Relaxed surfaces of Ta12N20Na5 (C2/m)

Miller indices refer to the conventional cell with roughly a = 5.4 Å, b = 15.5 Å, c = 10.7 Å, beta = 99.6°. A slab's termination, or an adsorbate's site, needn't be the most stable one. Unless it was free, the lattice is the bulk crystal's, which may come from another functional.

A (001) slab with O added as an adsorbate (20 N, 5 Na, 1 O and 12 Ta atoms), relaxed in r2SCAN with the first 22 atoms held:
38
Lattice="5.3652 0 0 2.6826 7.7389 0 0 0 23.7452" pbc="T T F"
N 0.562 1.571 6.235
N 3.245 6.168 6.235
N 3.341 0 6.342
N 3.294 3.07 6.371
N 5.976 4.669 6.371
Ta 1.483 0 6.991
Ta 1.433 3.038 7.168
Ta 4.116 4.701 7.168
Ta 4.094 1.577 7.354
Ta 6.777 6.162 7.354
N 2.321 1.525 8.433
N 5.003 6.214 8.433
N 5.234 0 8.535
N 5.227 2.895 8.52
N 2.544 4.843 8.52
Ta 0.756 1.542 9.774
Ta 3.438 6.197 9.774
N 1.671 0 11.02
N 4.464 1.526 11.088
N 1.651 3.035 11.063
N 4.333 4.704 11.063
N 7.146 6.213 11.088
Ta 2.662 1.487 12.133
Ta 5.183 3.231 12.145
Ta 2.503 4.517 12.147
Ta 5.341 6.259 12.132
Ta 5.306 0.001 12.545
N 3.516 3.103 13.234
N 6.212 4.629 13.305
N 3.542 0.007 13.444
N 0.878 1.525 13.371
N 3.576 6.211 13.363
Na 1.658 3.041 14.876
Na 4.53 4.694 14.87
Na 4.5 7.734 14.982
Na 4.186 1.958 15.261
Na 2.076 5.654 15.323
O 3.142 3.791 16.144

A (001) slab with O added as an adsorbate (20 N, 5 Na, 1 O and 12 Ta atoms), relaxed in r2SCAN with the first 22 atoms held:
38
Lattice="5.3652 0 0 2.6826 7.7389 0 0 0 23.7452" pbc="T T F"
N 0.562 1.571 6.235
N 3.245 6.168 6.235
N 3.341 0 6.342
N 3.294 3.07 6.371
N 5.976 4.669 6.371
Ta 1.483 0 6.991
Ta 1.433 3.038 7.168
Ta 4.116 4.701 7.168
Ta 4.094 1.577 7.354
Ta 6.777 6.162 7.354
N 2.321 1.525 8.433
N 5.003 6.214 8.433
N 5.234 0 8.535
N 5.227 2.895 8.52
N 2.544 4.843 8.52
Ta 0.756 1.542 9.774
Ta 3.438 6.197 9.774
N 1.671 0 11.02
N 4.464 1.526 11.088
N 1.651 3.035 11.063
N 4.333 4.704 11.063
N 7.146 6.213 11.088
Ta 2.664 1.482 12.139
Ta 5.179 3.241 12.145
Ta 2.502 4.521 12.139
Ta 5.317 6.251 12.181
Ta 8.019 7.731 12.509
N 3.512 3.105 13.228
N 0.901 1.523 13.346
N 6.184 4.633 13.33
N 3.564 0 13.438
N 3.557 6.182 13.377
Na 4.548 1.632 14.945
Na 1.652 3.148 14.851
Na 7.074 6.113 14.934
Na 4.169 4.371 15.17
Na 2.121 0.607 15.396
O 3.144 2.558 16.171

A (001) slab (20 N, 5 Na and 12 Ta atoms), relaxed in r2SCAN with the first 22 atoms held:
37
Lattice="5.3652 0 0 2.6826 7.7389 0 0 0 23.7452" pbc="T T F"
N 0.562 1.571 6.235
N 3.245 6.168 6.235
N 3.341 0 6.342
N 3.294 3.07 6.371
N 5.976 4.669 6.371
Ta 1.483 0 6.991
Ta 1.433 3.038 7.168
Ta 4.116 4.701 7.168
Ta 4.094 1.577 7.354
Ta 6.777 6.162 7.354
N 2.321 1.525 8.433
N 5.003 6.214 8.433
N 5.234 0 8.535
N 5.227 2.895 8.52
N 2.544 4.843 8.52
Ta 0.756 1.542 9.774
Ta 3.438 6.197 9.774
N 1.671 0 11.02
N 4.464 1.526 11.088
N 1.651 3.035 11.063
N 4.333 4.704 11.063
N 7.146 6.213 11.088
Ta 2.67 1.492 12.142
Ta 5.186 3.228 12.149
Ta 5.353 6.247 12.141
Ta 2.503 4.51 12.15
Ta 5.335 0 12.481
N 3.517 3.108 13.328
N 6.199 4.631 13.328
N 3.554 -0.001 13.421
N 0.877 1.528 13.363
N 3.56 6.211 13.363
Na 1.728 3.077 14.917
Na 4.412 4.662 14.916
Na 4.421 1.616 14.995
Na 7.104 6.124 14.995
Na 4.475 7.738 15.029
